Relaxed surfaces of TiSiAl2 (I4/mmm)

Miller indices refer to the conventional cell with roughly a = 3.7 Å, c = 8.6 Å. A slab's termination, or an adsorbate's site, needn't be the most stable one. Unless it was free, the lattice is the bulk crystal's, which may come from another functional.

A (112) slab (8 Al, 4 Si and 4 Ti atoms), relaxed in RPBE:
16
Lattice="5.0925 0 0 0 5.3289 0 0 0 21.512" pbc="T T F"
Si 1.198 0 7.109
Al 3.903 1.349 7.283
Al 3.903 3.98 7.283
Ti 1.267 2.664 7.439
Ti 5.048 0 9.63
Al 2.506 1.324 9.592
Si 4.993 2.664 9.588
Al 2.506 4.005 9.592
Si 3.798 0 11.924
Al 1.193 1.341 11.92
Ti 3.743 2.664 11.882
Al 1.193 3.988 11.92
Ti 2.432 0 14.073
Al 4.888 1.316 14.228
Al 4.888 4.013 14.228
Si 2.5 2.664 14.403

A (112) slab with H added as an adsorbate (16 Al, 1 H, 8 Si and 8 Ti atoms), relaxed in RPBE with the first 16 atoms held:
33
Lattice="5.0925 5.3289 0 -5.0925 5.3289 0 0 0 21.512" pbc="T T F"
Si -3.894 5.329 5.859
Si 1.198 5.329 5.859
Al -1.189 1.349 6.033
Al -1.189 3.98 6.033
Al -1.189 6.678 6.033
Al -1.189 9.309 6.033
Ti 1.267 2.664 6.189
Ti 1.267 7.993 6.189
Si -0.099 2.664 8.338
Al -2.587 4.005 8.342
Al 2.506 4.005 8.342
Al -2.587 6.653 8.342
Al 2.506 6.653 8.342
Si -0.099 7.993 8.338
Ti -0.045 5.329 8.38
Ti 5.048 5.329 8.38
Ti -1.348 2.664 10.603
Si -1.308 5.326 10.643
Si 3.784 5.332 10.643
Ti -1.35 7.993 10.647
Al 1.186 1.34 10.656
Al 1.186 3.989 10.656
Al 1.18 6.672 10.71
Al 1.18 9.315 10.71
Ti -2.661 5.323 12.786
Ti 2.431 5.335 12.786
Al -0.192 1.296 12.979
Si 2.317 2.664 13.032
Al -0.192 4.032 12.979
Al -0.24 6.664 13.041
Al -0.24 9.323 13.041
Si -2.481 2.664 13.115
H -0.134 7.993 14.201

A (112) slab with H added as an adsorbate (16 Al, 1 H, 8 Si and 8 Ti atoms), relaxed in RPBE with the first 16 atoms held:
33
Lattice="5.0925 5.3289 0 -5.0925 5.3289 0 0 0 21.512" pbc="T T F"
Si -3.894 5.329 5.859
Si 1.198 5.329 5.859
Al -1.189 1.349 6.033
Al -1.189 3.98 6.033
Al -1.189 6.678 6.033
Al -1.189 9.309 6.033
Ti 1.267 2.664 6.189
Ti 1.267 7.993 6.189
Si -0.099 2.664 8.338
Al -2.587 4.005 8.342
Al 2.506 4.005 8.342
Al -2.587 6.653 8.342
Al 2.506 6.653 8.342
Si -0.099 7.993 8.338
Ti -0.045 5.329 8.38
Ti 5.048 5.329 8.38
Al 1.166 1.349 10.648
Ti -1.359 2.672 10.62
Al 1.159 4.008 10.647
Al 1.204 6.672 10.626
Si -1.319 5.334 10.659
Si 3.799 5.333 10.672
Ti -1.365 7.987 10.689
Al 1.183 9.327 10.681
Ti -2.648 5.396 12.825
Ti 2.416 5.352 12.805
Al -0.113 6.664 12.918
Al -0.229 1.34 12.971
Al -0.224 4.039 12.995
Al -0.215 9.361 13.004
Si 2.238 2.712 13.066
Si -2.57 2.709 13.16
H -2.131 6.858 14.054

A (112) slab with H added as an adsorbate (16 Al, 1 H, 8 Si and 8 Ti atoms), relaxed in RPBE with the first 16 atoms held:
33
Lattice="5.0925 5.3289 0 -5.0925 5.3289 0 0 0 21.512" pbc="T T F"
Si -3.894 5.329 5.859
Si 1.198 5.329 5.859
Al -1.189 1.349 6.033
Al -1.189 3.98 6.033
Al -1.189 6.678 6.033
Al -1.189 9.309 6.033
Ti 1.267 2.664 6.189
Ti 1.267 7.993 6.189
Si -0.099 2.664 8.338
Al -2.587 4.005 8.342
Al 2.506 4.005 8.342
Al -2.587 6.653 8.342
Al 2.506 6.653 8.342
Si -0.099 7.993 8.338
Ti -0.045 5.329 8.38
Ti 5.048 5.329 8.38
Al 1.188 1.334 10.633
Ti -1.356 2.655 10.64
Ti -1.356 8.003 10.64
Al 1.188 9.324 10.633
Al 1.175 3.985 10.677
Si -1.289 5.329 10.678
Si 3.798 5.329 10.675
Al 1.175 6.673 10.677
Ti -2.705 5.329 12.797
Ti 2.424 5.329 12.822
Al -0.15 1.347 12.971
Al -0.242 4.02 13.014
Al -0.242 6.638 13.014
Al -0.15 9.311 12.971
Si 2.472 2.654 13.146
Si 2.472 8.004 13.146
H 3.941 5.329 13.89

A (112) slab with N added as an adsorbate (16 Al, 1 N, 8 Si and 8 Ti atoms), relaxed in RPBE with the first 16 atoms held:
33
Lattice="5.0925 5.3289 0 -5.0925 5.3289 0 0 0 21.512" pbc="T T F"
Si -3.894 5.329 5.859
Si 1.198 5.329 5.859
Al -1.189 1.349 6.033
Al -1.189 3.98 6.033
Al -1.189 6.678 6.033
Al -1.189 9.309 6.033
Ti 1.267 2.664 6.189
Ti 1.267 7.993 6.189
Si -0.099 2.664 8.338
Al -2.587 4.005 8.342
Al 2.506 4.005 8.342
Al -2.587 6.653 8.342
Al 2.506 6.653 8.342
Si -0.099 7.993 8.338
Ti -0.045 5.329 8.38
Ti 5.048 5.329 8.38
Al 1.182 3.997 10.617
Al 1.14 9.335 10.614
Al 1.185 1.345 10.707
Ti -1.372 2.662 10.652
Si -1.282 5.322 10.67
Si 3.78 5.323 10.652
Al 1.187 6.682 10.674
Ti -1.349 7.986 10.659
Ti 2.431 5.228 12.809
Al -0.093 3.925 12.934
Ti -2.69 5.223 12.853
Al -0.288 1.275 12.997
Al -0.236 6.51 12.974
Si 2.368 7.742 13.119
Al -0.244 9.278 13.145
Si -2.561 7.907 13.187
N -3.549 3.783 13.846

A (112) slab with N added as an adsorbate (16 Al, 1 N, 8 Si and 8 Ti atoms), relaxed in RPBE with the first 16 atoms held:
33
Lattice="5.0925 5.3289 0 -5.0925 5.3289 0 0 0 21.512" pbc="T T F"
Si -3.894 5.329 5.859
Si 1.198 5.329 5.859
Al -1.189 1.349 6.033
Al -1.189 3.98 6.033
Al -1.189 6.678 6.033
Al -1.189 9.309 6.033
Ti 1.267 2.664 6.189
Ti 1.267 7.993 6.189
Si -0.099 2.664 8.338
Al -2.587 4.005 8.342
Al 2.506 4.005 8.342
Al -2.587 6.653 8.342
Al 2.506 6.653 8.342
Si -0.099 7.993 8.338
Ti -0.045 5.329 8.38
Ti 5.048 5.329 8.38
Al 1.195 1.338 10.631
Ti -1.346 2.652 10.639
Al 1.18 6.658 10.625
Ti -1.361 8.003 10.625
Al 1.179 3.992 10.697
Si -1.302 5.326 10.695
Si 3.804 5.324 10.669
Al 1.185 9.299 10.7
Ti 2.4 5.37 12.815
Al -0.175 1.327 12.923
Ti -2.638 5.356 12.898
Al -0.114 6.751 12.953
Al -0.263 9.384 13.015
Si 2.491 2.713 13.171
Al -0.152 4.076 13.151
Si 2.376 7.964 13.176
N -1.889 3.974 14.008
